Relaxed surfaces of As2O3S3 (R-3m)

Miller indices refer to the conventional cell with roughly a = 7.8 Å, c = 37.6 Å. A slab's termination, or an adsorbate's site, needn't be the most stable one. Unless it was free, the lattice is the bulk crystal's, which may come from another functional.

A (10-14) slab (16 As, 24 O and 24 S atoms), relaxed in r2SCAN+rVV10:
64
Lattice="7.54 0 0 0 15.266 0 0 0 22.6857" pbc="T T F"
O 1.351 12.792 6.692
O 6.189 12.792 6.692
As 0 13.954 6.915
As 3.77 14.432 7.112
O 0 10.48 7.237
S 3.77 6.412 7.504
As 1.607 11.226 7.532
As 5.933 11.226 7.532
S 0 2.639 7.603
S 2.148 7.674 7.714
S 5.392 7.674 7.714
O 2.413 0.127 7.797
O 5.127 0.127 7.797
S 1.623 3.877 7.929
S 5.917 3.877 7.929
O 3.77 13.055 8.27
O 0 14.048 8.71
O 1.357 11.718 9.245
O 6.183 11.718 9.245
As 2.155 0.591 9.518
As 5.385 0.591 9.518
S 2.145 8.108 9.731
S 5.395 8.108 9.731
O 3.77 1.334 9.81
As 0 12.705 9.908
S 1.627 4.159 9.974
S 5.913 4.159 9.974
S 3.77 9.371 9.959
As 3.77 13.095 10.072
S 0 5.398 10.295
O 2.41 14.255 10.299
O 5.13 14.255 10.299
O 2.41 1.011 12.386
O 5.13 1.011 12.386
S 0 9.868 12.391
As 3.77 2.171 12.614
S 3.77 5.895 12.727
S 1.627 11.107 12.711
S 5.913 11.107 12.711
As 0 2.561 12.778
O 3.77 13.932 12.876
S 2.145 7.158 12.955
S 5.395 7.158 12.955
As 2.155 14.675 13.168
As 5.385 14.675 13.168
O 1.357 3.548 13.441
O 6.183 3.548 13.441
O 0 1.218 13.976
O 3.77 2.211 14.416
S 1.623 11.389 14.757
S 5.917 11.389 14.757
O 2.413 15.139 14.889
O 5.127 15.139 14.889
S 2.148 7.592 14.971
S 5.392 7.592 14.971
S 0 12.627 15.083
As 1.607 4.04 15.154
As 5.933 4.04 15.154
S 3.77 8.854 15.182
O 0 4.786 15.448
As 3.77 0.834 15.574
As 0 1.312 15.771
O 1.351 2.474 15.994
O 6.189 2.474 15.994

A (10-17) slab (24 As, 36 O and 36 S atoms), relaxed in r2SCAN+rVV10 with the first 34 atoms held:
96
Lattice="7.54 0 0 -3.77 19.733 0 0 0 27.0996" pbc="T T F"
S 3.77 6.281 11.16
S 0 13.452 11.79
As 3.77 2.45 11.923
As 0 2.844 11.933
S -1.626 12.175 11.861
S 1.626 12.175 11.861
O 2.413 1.28 12.112
O 5.127 1.28 12.112
O 1.354 3.994 12.243
O 6.186 3.994 12.243
S 3.77 9.733 12.88
S 2.141 8.459 12.952
S 5.399 8.459 12.952
As 2.154 0.036 13.387
As 5.386 0.036 13.387
O 0 18.971 13.367
O 0 1.947 13.495
O 3.77 3.095 13.605
As 1.616 5.005 13.712
As 5.924 5.005 13.712
O 0 5.804 13.733
S -2.141 16.316 14.147
S 2.141 16.316 14.147
S 3.77 15.042 14.22
O 2.416 1.048 14.857
O 5.124 1.048 14.857
O 1.357 3.761 14.988
O 6.183 3.761 14.988
As 3.77 2.198 15.166
As 0 2.592 15.176
S -1.626 12.6 15.239
S 1.626 12.6 15.239
S 0 11.323 15.309
S 3.77 18.494 15.94
S 0 1.512 7.044
S 1.62 2.794 7.009
S 5.92 2.794 7.009
As 3.77 17.106 7.657
As 0 17.604 7.695
O -2.42 15.93 7.795
O 2.42 15.93 7.795
O -1.358 18.73 8.047
O 1.358 18.73 8.047
S 1.627 3.611 8.908
S 5.913 3.611 8.908
S 0 4.89 8.878
O 3.77 13.889 9.009
As -2.163 14.69 9.068
As 2.163 14.69 9.068
O 0 16.658 9.226
O 3.77 17.735 9.341
As -1.616 19.708 9.535
As 1.616 19.708 9.535
O 3.77 0.771 9.578
S -1.619 11.269 10.006
S 1.619 11.269 10.006
S 0 9.991 10.107
O -2.413 15.674 10.554
O 2.413 15.674 10.554
O -1.36 18.432 10.781
O 1.36 18.432 10.781
As 3.77 16.814 10.889
As 0 17.26 10.924
S 2.147 7.563 11.09
S 5.393 7.563 11.09
S -2.147 17.212 16.009
S 2.147 17.212 16.009
As 0 7.515 16.175
As 3.77 7.961 16.211
O 1.36 6.343 16.319
O 6.18 6.343 16.319
O 2.413 9.1 16.545
O 5.127 9.1 16.545
S 0 14.784 16.992
S -1.619 13.506 17.093
S 1.619 13.506 17.093
O 0 4.271 17.522
As 1.616 5.066 17.564
As 5.924 5.066 17.564
O 3.77 7.04 17.758
O 0 8.117 17.874
As 2.163 10.085 18.032
As 5.377 10.085 18.032
O 3.77 10.885 18.091
S 3.77 0.152 18.222
S 2.143 1.43 18.192
S 5.397 1.43 18.192
O 1.358 6.045 19.053
O 6.182 6.045 19.053
O 2.42 8.845 19.304
O 5.12 8.845 19.304
As 0 7.17 19.405
As 3.77 7.669 19.442
S 2.15 2.247 20.091
S 5.39 2.247 20.091
S 3.77 3.529 20.056

A (0001) slab (8 As, 12 O and 12 S atoms), relaxed in r2SCAN+rVV10 with the first 13 atoms held:
32
Lattice="7.54 0 0 -3.77 6.5298 0 0 0 24.13" pbc="T T F"
As 0 4.353 10.096
As 2.154 1.243 10.338
As 5.386 1.243 10.338
As 3.77 4.043 10.338
O 3.77 0.613 10.83
O 2.416 2.958 10.83
O 5.124 2.958 10.83
S 0 1.881 13.12
S -2.141 5.589 13.12
S 2.141 5.589 13.12
S 1.626 0.939 13.986
S 5.914 0.939 13.986
S 3.77 4.652 13.986
O -1.352 3.573 6.951
O 1.352 3.573 6.951
O 0 5.914 6.951
As 0 2.492 7.431
As -1.612 5.284 7.431
As 1.612 5.284 7.431
As 3.77 2.177 7.674
O 2.413 1.393 8.565
O 5.127 1.393 8.565
O 3.77 3.743 8.565
O 0 2.783 9.207
O -1.36 5.138 9.207
O 1.36 5.138 9.207
S -1.62 3.418 16.362
S 1.62 3.418 16.362
S 0 6.224 16.362
S 0 2.484 17.238
S -1.619 5.288 17.238
S 1.619 5.288 17.238

A (1 0 -1 10) slab (32 As, 48 O and 48 S atoms), relaxed in r2SCAN+rVV10 with the first 82 atoms held:
128
Lattice="7.54 0 0 0 25.12 0 0 0 30.1762" pbc="T T F"
O 2.413 23.752 11.412
O 5.127 23.752 11.412
S 3.77 9.832 11.606
O 1.354 21.054 11.731
O 6.186 21.054 11.731
As 0 2.88 11.811
S 2.141 16.533 11.769
S 5.399 16.533 11.769
As 0 22.24 11.846
As 3.77 22.63 11.791
As 3.77 2.49 11.866
O 1.354 4.066 11.926
O 6.186 4.066 11.926
S 2.141 8.587 11.888
S 5.399 8.587 11.888
S 3.77 15.288 12.051
O 2.413 1.368 12.245
O 5.127 1.368 12.245
O 0 6.097 13.097
As 1.616 5.306 13.208
As 5.924 5.306 13.208
S 3.77 18.978 13.177
O 3.77 3.404 13.418
O 0 2.254 13.499
S 1.626 13.049 13.459
S 5.914 13.049 13.459
S 2.144 17.729 13.457
S 5.396 17.729 13.457
As 2.154 0.352 13.708
As 5.386 0.352 13.708
S 0 11.8 13.74
O 3.77 24.681 13.82
O 1.357 4.29 14.672
O 6.183 4.29 14.672
S 0 15.49 14.866
O 2.416 1.592 14.99
O 5.124 1.592 14.99
S 1.629 22.191 15.028
S 5.911 22.191 15.028
As 3.77 2.778 15.106
As 0 3.168 15.051
As 0 8.148 15.126
As 3.77 8.538 15.07
S 1.629 14.245 15.148
S 5.911 14.245 15.148
O 2.416 9.724 15.186
O 5.124 9.724 15.186
S 0 20.946 15.311
O 1.357 7.026 15.505
O 6.183 7.026 15.505
O 3.77 11.755 16.356
S 0 24.636 16.437
As 2.154 10.964 16.468
As 5.386 10.964 16.468
O 0 9.062 16.678
S 2.144 18.707 16.719
S 5.396 18.707 16.719
S 1.626 23.387 16.717
S 5.914 23.387 16.717
O 3.77 7.912 16.758
As 1.616 6.01 16.968
As 5.924 6.01 16.968
S 3.77 17.458 16.999
O 0 5.219 17.08
O 2.413 9.948 17.931
O 5.127 9.948 17.931
S 3.77 21.148 18.125
S 2.141 2.729 18.288
S 5.399 2.729 18.288
O 1.354 7.25 18.25
O 6.186 7.25 18.25
As 3.77 8.826 18.31
As 0 14.196 18.33
As 0 8.436 18.366
As 3.77 13.806 18.385
O 1.354 15.382 18.445
O 6.186 15.382 18.445
S 2.141 19.903 18.407
S 5.399 19.903 18.407
S 3.77 1.485 18.57
O 2.413 12.684 18.764
O 5.127 12.684 18.764
S 1.619 1.981 6.963
S 5.921 1.981 6.963
S 0 0.724 7.218
S 0 4.363 8.452
As 3.77 22.356 8.548
As 0 21.907 8.61
S 1.628 3.11 8.695
S 5.912 3.11 8.695
O 2.415 23.533 8.675
O 5.125 23.533 8.675
O 1.348 20.776 8.968
O 6.192 20.776 8.968
O 3.77 0.446 9.843
As 2.155 24.774 9.951
As 5.385 24.774 9.951
O 0 22.843 10.146
S 2.147 7.414 10.184
S 5.393 7.414 10.184
O 3.77 21.718 10.231
S 3.77 6.162 10.46
O 0 19.005 10.547
As 1.606 19.804 10.455
As 5.934 19.804 10.455
O 0 17.431 19.629
S 3.77 5.154 19.716
As 1.606 16.632 19.721
As 5.934 16.632 19.721
O 3.77 14.718 19.945
S 2.147 3.903 19.992
S 5.393 3.903 19.992
O 0 13.593 20.03
As 2.155 11.662 20.225
As 5.385 11.662 20.225
O 3.77 10.87 20.333
O 1.348 15.66 21.208
O 6.192 15.66 21.208
S 1.628 8.206 21.481
S 5.912 8.206 21.481
O 2.415 12.903 21.501
O 5.125 12.903 21.501
As 3.77 14.08 21.628
As 0 14.529 21.566
S 0 6.953 21.724
S 0 10.593 22.959
S 1.619 9.335 23.213
S 5.921 9.335 23.213

A (01-18) slab (24 As, 36 O and 36 S atoms), relaxed in r2SCAN+rVV10:
96
Lattice="7.54 0 0 0 21.4583 0 0 0 26.4092" pbc="T T F"
O 3.77 3.388 6.583
As 3.77 1.612 6.793
O 2.396 1.471 7.936
O 5.144 1.471 7.936
As 3.77 4.636 7.865
O 3.77 20.211 7.919
S 3.77 14.721 8.126
S 3.77 9.488 8.209
As 2.16 19.99 8.681
As 5.38 19.99 8.681
O 2.402 4.044 8.867
O 5.138 4.044 8.867
S 2.149 14.599 9.4
S 5.391 14.599 9.4
O 2.418 18.345 9.362
O 5.122 18.345 9.362
As 2.159 2.371 9.472
As 5.381 2.371 9.472
S 2.152 9.259 9.469
S 5.388 9.259 9.469
S 2.145 7.228 9.848
S 5.395 7.228 9.848
S 2.143 12.607 9.962
S 5.397 12.607 9.962
O 3.77 2.136 10.245
O 2.407 20.983 10.16
O 5.133 20.983 10.16
As 3.77 17.793 10.414
O 0 19.432 10.569
As 0 17.654 10.857
S 3.77 6.972 11.101
S 3.77 12.448 11.229
As 3.77 20.906 11.343
S 0 4.548 11.458
O 3.77 19.127 11.62
As 0 20.777 11.764
O 1.359 17.589 12.038
O 6.181 17.589 12.038
S 0 9.918 12.072
O 0 14.965 12.122
S 1.625 4.286 12.709
S 5.915 4.286 12.709
O 1.357 20.235 12.818
O 6.183 20.235 12.818
As 1.616 14.78 12.898
As 5.924 14.78 12.898
S 1.629 2.252 13.087
S 5.911 2.252 13.087
S 1.629 9.661 13.322
S 5.911 9.661 13.322
As 1.616 18.591 13.512
As 5.924 18.591 13.512
O 1.357 13.136 13.591
O 6.183 13.136 13.591
S 1.625 7.626 13.7
S 5.915 7.626 13.7
S 0 1.995 14.337
O 0 18.406 14.288
O 1.359 15.782 14.372
O 6.181 15.782 14.372
As 0 12.594 14.645
O 3.77 14.244 14.79
S 0 7.364 14.951
As 3.77 12.465 15.066
S 3.77 20.923 15.18
S 3.77 4.94 15.308
As 0 15.717 15.552
O 0 13.939 15.84
As 3.77 15.578 15.996
O 3.77 9.777 16.164
O 2.407 12.388 16.249
O 5.133 12.388 16.249
S 2.143 20.764 16.447
S 5.397 20.764 16.447
S 2.145 4.685 16.561
S 5.395 4.685 16.561
S 2.152 2.653 16.941
S 5.388 2.653 16.941
As 2.159 9.542 16.938
As 5.381 9.542 16.938
O 2.418 15.026 17.047
O 5.122 15.026 17.047
S 2.149 18.772 17.01
S 5.391 18.772 17.01
O 2.402 7.869 17.543
O 5.138 7.869 17.543
As 2.16 13.381 17.729
As 5.38 13.381 17.729
S 3.77 2.425 18.201
S 3.77 18.65 18.283
As 3.77 7.276 18.544
O 2.396 10.442 18.473
O 5.144 10.442 18.473
O 3.77 13.159 18.49
As 3.77 10.301 19.617
O 3.77 8.525 19.826

A (01-15) slab (24 As, 36 O and 36 S atoms), relaxed in r2SCAN+rVV10:
96
Lattice="7.54 0 0 3.77 16.6039 0 0 0 30.2978" pbc="T T F"
O 3.769 13.967 6.656
As 5.372 13.928 7.45
As 9.706 13.927 7.45
S 3.766 8.67 8.032
O 5.122 12.49 8.498
O 9.956 12.49 8.498
O 5.124 15.256 8.632
O 9.953 15.255 8.632
S 2.144 8.829 9.3
S 5.388 8.831 9.299
S 3.769 3.509 9.375
O 7.539 13.84 9.417
As 3.769 12.204 9.652
As 3.769 15.444 9.798
As 7.539 12.169 10.088
S 2.142 7.013 10.293
S 5.393 7.014 10.292
As 7.539 15.417 10.287
O 3.769 13.791 10.503
S 2.151 3.614 10.651
S 5.388 3.615 10.65
O 6.178 12.367 11.252
O 8.9 12.368 11.252
O 6.184 15.113 11.44
O 8.894 15.114 11.44
S 2.143 1.746 11.536
S 5.398 1.747 11.536
S 3.768 7.147 11.565
O 7.54 9.817 11.856
As 5.924 13.664 12.477
As 9.154 13.665 12.477
As 5.924 9.805 12.655
As 9.156 9.806 12.656
S 3.77 1.812 12.811
S 7.537 4.854 13.017
O 7.539 13.649 13.276
O 6.186 8.354 13.693
O 8.895 8.354 13.693
S 3.77 16.224 13.847
O 6.182 11.105 13.873
O 8.897 11.106 13.873
S 1.626 4.927 14.292
S 5.908 4.925 14.292
O 3.77 9.699 14.584
As 7.54 8.06 14.845
As 7.539 11.307 15.04
S 5.397 16.282 15.123
S 9.685 16.28 15.124
S 1.625 3.056 15.174
S 5.913 3.054 15.175
As 3.771 8.029 15.258
As 3.77 11.275 15.453
O 7.54 9.637 15.714
S 5.402 14.411 16.006
S 9.684 14.409 16.006
O 2.413 8.229 16.425
O 5.128 8.23 16.425
S 7.54 3.112 16.451
O 5.124 10.982 16.605
O 9.955 10.981 16.605
O 3.771 5.687 17.022
S 3.773 14.481 17.281
S 3.77 0.92 17.486
As 5.386 9.531 17.643
As 9.694 9.53 17.642
As 2.156 5.671 17.821
As 5.386 5.672 17.821
O 3.77 9.519 18.441
S 7.542 12.188 18.733
S 2.142 0.985 18.762
S 5.397 0.985 18.762
O 2.416 4.222 18.858
O 5.126 4.223 18.858
O 2.41 6.968 19.045
O 5.132 6.968 19.046
S 5.922 15.721 19.647
S 9.159 15.721 19.647
O 7.541 5.544 19.795
As 3.771 3.919 20.011
S 5.917 12.321 20.006
S 9.168 12.323 20.004
As 3.771 7.167 20.21
As 7.541 3.892 20.5
As 7.541 7.132 20.646
O 3.771 5.496 20.881
S 7.541 15.827 20.923
S 5.922 10.505 20.999
S 9.166 10.507 20.998
O 1.357 4.08 21.665
O 6.186 4.08 21.665
O 6.188 6.846 21.8
O 8.894 6.846 21.8
S 7.544 10.665 22.266
As 1.604 5.408 22.847
As 5.938 5.408 22.847
O 7.541 5.368 23.642

A (20-25) slab (32 As, 48 O and 48 S atoms), relaxed in r2SCAN+rVV10:
128
Lattice="7.54 0 0 -3.77 27.3393 0 0 0 28.2401" pbc="T T F"
S 3.77 1.609 7.479
O 1.351 8.178 7.656
O 6.189 8.178 7.656
S 2.157 2.86 7.782
S 5.383 2.86 7.782
O 0 5.806 7.779
As 0 9.281 8.082
As 1.607 6.486 8.201
As 5.933 6.486 8.201
As 3.77 9.723 8.372
O 2.412 10.545 9.217
O 5.128 10.545 9.217
O 3.77 8.162 9.265
S 0 13.046 9.491
S 2.14 3.099 9.834
S 5.4 3.099 9.834
O 0 9.055 9.864
O 1.358 6.668 9.975
O 6.182 6.668 9.975
S -1.624 14.201 10.042
S 1.624 14.201 10.042
S 3.77 16.752 10.111
S 3.77 4.321 10.199
O -1.35 23.155 10.51
O 1.35 23.155 10.51
S -2.148 17.953 10.552
S 2.148 17.953 10.552
O 0 20.782 10.609
As 0 7.52 10.803
As 0 24.255 10.948
As 3.77 7.88 11.045
As 2.155 10.695 10.994
As 5.385 10.695 10.994
As -1.607 21.459 11.039
As 1.607 21.459 11.039
As 3.77 24.677 11.232
O 3.77 11.372 11.415
O 2.409 8.98 11.477
O 5.131 8.98 11.477
S -1.627 14.099 12.105
S 1.627 14.099 12.105
O 3.77 23.108 12.114
O -2.413 25.491 12.084
O 2.413 25.491 12.084
S 3.77 0.59 12.32
S 0 15.257 12.648
S -2.145 18.004 12.615
S 2.145 18.004 12.615
O 0 24.008 12.728
S 0 4.365 12.771
O -1.357 21.618 12.815
O 1.357 21.618 12.815
S 2.146 1.747 12.866
S 5.394 1.747 12.866
S 3.77 19.204 13.072
S 1.629 5.523 13.308
S 5.911 5.523 13.308
As 0 22.462 13.652
O 2.411 10.603 13.906
O 5.129 10.603 13.906
As 3.77 22.811 13.891
As -2.154 25.626 13.862
As 2.154 25.626 13.862
O 3.77 8.208 13.955
As 3.77 11.699 14.349
O -2.411 23.908 14.334
O 2.411 23.908 14.334
O 3.77 26.302 14.285
As 2.154 8.884 14.378
As 5.386 8.884 14.378
As 0 12.048 14.588
S 2.141 1.648 14.932
S 5.399 1.648 14.932
S 3.77 15.307 15.168
S 1.624 5.424 15.374
S 5.916 5.424 15.374
O -1.357 12.892 15.425
O 1.357 12.892 15.425
S 3.77 2.806 15.469
O 0 10.503 15.512
S -2.145 16.506 15.625
S 2.145 16.506 15.625
S 0 19.253 15.592
S 0 6.581 15.92
O 3.77 11.402 16.126
S -1.627 20.412 16.135
S 1.627 20.412 16.135
O 2.413 9.019 16.156
O 5.127 9.019 16.156
O 3.77 23.138 16.825
O -2.409 25.531 16.763
O 2.409 25.531 16.763
As 3.77 9.833 17.009
As -1.607 13.052 17.201
As 1.607 13.052 17.201
As -2.155 23.816 17.246
As 2.155 23.816 17.246
As 3.77 26.631 17.195
As 0 10.255 17.292
As 0 26.991 17.437
O 0 13.728 17.631
O -1.35 11.355 17.73
O 1.35 11.355 17.73
S -2.148 16.557 17.688
S 2.148 16.557 17.688
S 0 2.851 18.041
S 3.77 17.758 18.129
S -1.624 20.31 18.198
S 1.624 20.31 18.198
O 2.412 0.503 18.265
O 5.128 0.503 18.265
S 1.63 4.072 18.407
S 5.91 4.072 18.407
O 0 25.455 18.376
S 0 21.464 18.749
O -2.412 23.965 19.023
O 2.412 23.965 19.023
O 3.77 26.349 18.975
As 3.77 24.787 19.868
As 2.163 0.685 20.039
As 5.377 0.685 20.039
As 0 25.229 20.158
O 3.77 1.366 20.461
S 1.613 4.311 20.458
S 5.927 4.311 20.458
O -1.351 26.333 20.584
O 1.351 26.333 20.584
S 0 5.562 20.761

A (21-34) slab (40 As, 60 O and 60 S atoms), relaxed in r2SCAN+rVV10 with the first 64 atoms held:
160
Lattice="13.274 0 0 4.2829 19.4838 0 0 0 26.7825" pbc="T T F"
As 1.781 2.109 11.374
O 12.608 7.328 11.386
S 10.289 11.899 11.448
S 7.975 16.781 11.467
As 12.844 4.471 11.709
As 3.922 11.435 11.714
S 8.147 1.756 11.776
O 13.427 2.768 11.77
S 5.834 6.643 11.791
O 3.36 14.26 11.766
S 6.344 4.641 11.917
S 12.94 19.238 11.897
O 1.989 7.792 11.956
As 14.858 14.449 11.998
O 14.749 16.248 12.058
O 4.18 9.705 12.152
O 13.377 9.779 12.243
O 2.808 3.236 12.337
As 2.699 5.035 12.398
O 15.568 11.692 12.439
S 4.617 0.246 12.498
S 11.213 14.842 12.478
O 14.197 5.224 12.629
S 11.723 12.841 12.604
O 4.13 16.716 12.625
S 9.409 17.727 12.619
As 13.635 8.049 12.681
As 4.713 15.012 12.686
S 9.582 2.703 12.929
S 7.268 7.585 12.947
O 4.949 12.155 13.01
As 15.776 17.375 13.021
As 3.922 8.933 13.761
O 14.749 14.152 13.773
S 12.43 18.723 13.836
S 5.834 4.121 13.854
As 14.985 11.295 14.096
As 6.064 18.259 14.102
O 1.218 1.6 14.153
S 10.289 8.58 14.163
O 2.294 9.592 14.157
S 7.975 13.467 14.178
S 10.798 6.578 14.285
S 8.486 11.465 14.304
O 4.13 14.616 14.343
As 12.717 1.789 14.385
O 12.608 3.588 14.446
O 6.322 16.529 14.54
O 15.518 16.603 14.63
O 4.949 10.06 14.724
As 4.84 11.859 14.785
O 4.436 18.516 14.826
S 9.071 2.183 14.865
S 6.759 7.07 14.885
S 9.582 0.181 14.991
O 1.989 4.056 15.013
S 7.268 5.068 15.007
O 3.065 12.048 15.016
As 2.571 2.353 15.073
As 15.776 14.873 15.068
S 11.723 9.527 15.316
S 9.409 14.409 15.334
As 13.635 4.715 15.408
O 7.09 18.979 15.397
O 12.276 0.651 6.859
As 3.87 17.147 6.869
As 10.521 0.878 7.147
O 10.469 2.667 7.208
S 5.877 12.423 7.203
S 8.617 5.573 7.32
S 8.047 7.553 7.279
O 4.085 15.432 7.337
S 6.465 10.456 7.377
O 15.508 17.428 7.549
O 13.112 3.075 7.739
As 0.366 1.361 7.789
O 4.881 17.918 8.137
As 11.511 3.749 8.194
S 9.551 8.495 8.333
S 7.271 13.434 8.349
O 10.438 0.531 8.907
As 3.848 14.714 8.967
As 14.942 17.079 9.219
As 1.792 4.602 9.329
S 8.212 5.014 9.269
O 14.49 7.463 9.35
S 5.91 9.962 9.303
O 15.486 15.371 9.315
S 10.287 14.418 9.407
S 7.978 19.298 9.413
O 13.1 0.952 9.454
S 10.808 12.424 9.519
S 8.495 17.3 9.537
As 12.723 7.637 9.611
O 12.623 9.43 9.648
O 2.032 2.875 9.766
O 11.253 2.962 9.794
O 4.882 15.857 9.9
As 4.781 17.654 9.918
O 13.434 4.862 10.044
O 16.277 17.851 10.144
As 11.483 1.223 10.204
O 15.253 9.9 10.202
S 9.161 7.965 10.289
As 2.554 8.201 10.293
S 6.754 12.95 10.29
S 9.683 5.958 10.372
S 7.298 10.957 10.464
S 11.733 15.357 10.549
S 5.133 0.754 10.563
O 2.804 5.331 10.626
As 13.632 10.545 10.63
O 12.611 1.493 16.157
S 10.283 6.07 16.219
S 7.966 10.951 16.234
As 6.066 15.763 16.153
S 12.401 15.351 16.318
S 5.733 0.866 16.41
S 12.944 13.357 16.493
As 17.145 18.106 16.49
S 10.538 18.343 16.494
As 3.932 5.601 16.579
O 3.421 8.457 16.639
O 4.445 16.408 16.58
O 1.982 1.962 16.738
As 14.918 8.654 16.864
O 14.816 10.451 16.883
O 4.163 3.862 16.989
O 13.383 3.949 17.017
O 7.075 16.878 17.135
S 11.203 9.008 17.246
As 6.975 18.671 17.172
O 2.315 5.872 17.328
S 8.89 13.884 17.263
S 11.721 7.01 17.37
S 9.411 11.89 17.375
O 5.208 18.845 17.433
S 7.203 1.81 17.513
As 13.624 2.222 17.453
O 4.212 10.937 17.468
S 13.789 16.346 17.48
As 4.757 9.228 17.563
As 2.577 11.593 17.816
O 4.978 6.293 17.875
S 12.427 12.874 18.433
S 10.147 17.813 18.45
As 3.904 3.075 18.589
O 14.817 8.39 18.645
O 2.304 3.749 19.044
As 1.775 5.463 18.994
O 4.19 8.88 19.233
O 15.613 10.876 19.445
S 13.233 15.851 19.406
S 6.799 1.251 19.462
S 11.651 18.754 19.503
O 4.946 4.157 19.574
As 4.895 5.946 19.635
S 13.821 13.885 19.579
O 3.139 6.173 19.924
As 2.555 9.161 19.913

A (10-11) slab (16 As, 24 O and 24 S atoms), relaxed in r2SCAN+rVV10 with the first 26 atoms held:
64
Lattice="7.54 0 0 -3.77 12.7274 0 0 0 28.3875" pbc="T T F"
O 0 0.695 11.5
S 0 6.264 11.459
S -1.629 7.277 12.234
S 1.629 7.277 12.234
S 2.141 3.217 12.639
S 5.399 3.217 12.639
S 3.77 4.23 13.415
O 3.77 9.799 13.374
O -2.413 12.166 13.754
O 2.413 12.166 13.754
As -2.154 10.391 13.91
As 2.154 10.391 13.91
S -1.626 6.746 14.234
S 1.626 6.746 14.234
As 0 0.448 14.374
As 3.77 0.741 14.638
S 0 7.76 15.014
O 0 11.77 15.237
O 2.416 1.41 15.623
O 5.124 1.41 15.623
O -2.416 10.2 15.684
O 2.416 10.2 15.684
O 3.77 12.568 16.07
S 0 3.851 16.293
As 3.77 10.87 16.669
As 0 11.162 16.933
O 0 8.662 6.853
O -1.355 11 7.185
O 1.355 11 7.185
As -1.603 9.236 7.404
As 1.603 9.236 7.404
As 0 12.001 7.811
As 3.77 12.391 8.185
O 3.77 10.683 8.753
O 1.356 0.305 9.175
O 6.184 0.305 9.175
O -1.355 9.078 9.176
O 1.355 9.078 9.176
O 0 11.444 9.519
S 3.77 2.751 9.865
As 0 9.76 10.153
As 3.77 10.057 10.444
S 2.146 3.765 10.647
S 5.394 3.765 10.647
As 1.614 0.105 10.947
As 5.926 0.105 10.947
O -2.412 11.055 11.081
O 2.412 11.055 11.081
S 1.637 4.859 17.041
S 5.903 4.859 17.041
As 2.165 1.202 17.399
As 5.375 1.202 17.399
S 3.77 7.327 17.624
O -1.345 12.161 17.584
O 1.345 12.161 17.584
O 3.77 1.779 17.96
S -2.133 8.369 18.351
S 2.133 8.369 18.351
S 1.622 4.368 19.049
S 5.918 4.368 19.049
S 0 5.418 19.774
S -2.158 7.967 20.374
S 2.158 7.967 20.374
S 3.77 9.069 21.043

A (11-26) slab (32 As, 48 O and 48 S atoms), relaxed in r2SCAN+rVV10:
128
Lattice="13.0597 0 0 4.3532 14.6322 0 0 0 28.4618" pbc="T T F"
O 14.429 11.46 7.028
As 16.133 12.008 7.026
S 12.143 4.136 7.304
S 13.958 5.005 7.749
O 5.813 12.928 7.787
O 15.958 13.467 8.056
O 3.737 10.84 8.219
As 13.371 11.205 8.448
As 5.658 14.595 8.437
S 1.948 3.465 8.64
As 6.566 11.501 8.575
S 3.457 6.953 8.8
O 3.017 0.245 8.909
O 8.138 12.26 8.998
S 11.232 3.995 9.152
S 5.331 7.723 9.196
O 13.614 12.791 9.256
O 14.463 10.163 9.42
As 15.176 13.577 9.67
As 16.172 10.5 9.876
As 8.418 13.796 9.885
S 12.262 2.448 10.047
O 4.994 14.241 10.074
S 6.275 6.187 10.21
O 5.761 11.605 10.182
S 5.701 2.374 10.254
O 7.886 9.608 10.444
As 9.607 10.124 10.43
S 1.048 3.283 10.488
O 15.99 12.19 10.474
S 2.528 6.952 10.645
S 7.543 3.15 10.774
O 12.285 11.022 11.174
As 5.605 13.036 11.265
O 7.325 13.573 11.298
O 9.479 11.582 11.478
O 10.238 8.944 11.629
S 8.48 1.563 11.71
S 3.47 5.415 11.657
As 12.115 12.709 11.782
As 6.811 9.412 11.878
S 9.946 5.213 12.017
As 13.075 9.608 11.959
S 4.699 2.25 12.055
S 5.356 6.172 12.059
O 13.829 13.027 12.247
S 11.816 5.991 12.437
O 14.641 10.398 12.373
O 7.126 10.982 12.701
O 7.892 8.333 12.835
S 5.632 0.67 13.014
As 8.711 11.742 13.102
S 12.098 0.569 13.213
As 14.916 11.966 13.217
As 9.612 8.624 13.288
S 12.777 4.437 13.405
O 11.487 12.37 13.439
S 7.487 1.437 13.519
S 0.913 1.332 13.645
O 12.289 9.739 13.572
O 14.462 7.805 13.822
As 3.115 8.37 13.826
S 9.008 5.147 13.86
O 9.479 10.315 13.888
O 5.757 9.236 14.574
As 12.122 11.181 14.636
O 13.834 11.746 14.64
S 6.228 14.404 14.602
S 9.971 3.587 14.817
S 3.396 3.482 14.943
O 2.947 9.812 14.889
O 3.75 7.181 15.023
S 11.166 0.482 15.057
S 11.845 4.35 15.248
As 13.38 7.585 15.245
As 5.625 10.927 15.174
S 5.251 4.249 15.448
As 6.526 7.809 15.36
O 7.345 11.218 15.627
O 8.11 8.569 15.761
S 16.48 13.56 16.025
O 13.655 9.153 16.088
O 14.467 6.524 16.215
S 6.184 2.668 16.407
S 9.881 13.379 16.403
S 5.29 14.338 16.445
As 15.221 9.943 16.503
As 8.425 10.138 16.584
As 3.121 6.842 16.68
S 2.403 3.355 16.752
O 4.998 10.606 16.833
S 11.767 14.136 16.805
O 5.758 7.969 16.984
O 7.911 5.978 17.164
As 9.632 6.515 17.197
O 2.951 8.529 17.288
S 3.341 1.768 17.688
S 12.708 12.598 17.817
S 9.835 1.636 17.974
O 12.306 7.36 17.988
As 5.63 9.426 18.032
O 7.35 9.943 18.018
S 5.182 2.544 18.208
O 9.475 7.946 18.28
S 8.961 13.364 18.252
S 11.681 2.47 18.414
O 10.242 5.31 18.388
As 6.819 5.755 18.577
As 12.124 9.051 18.586
As 13.12 5.974 18.791
O 13.833 9.388 19.042
O 14.682 6.76 19.206
S 12.711 0.924 19.31
S 9.905 11.828 19.266
O 7.099 7.291 19.464
O 7.866 4.673 19.553
S 11.78 12.598 19.662
S 8.935 1.454 19.822
As 8.67 8.049 19.887
As 9.578 4.956 20.025
As 14.925 8.346 20.014
O 11.499 8.71 20.242
O 12.338 6.084 20.406
O 9.423 6.623 20.674
S 14.338 14.546 20.713
S 11.799 0.783 21.158
As 12.163 7.543 21.436
O 13.867 8.091 21.434
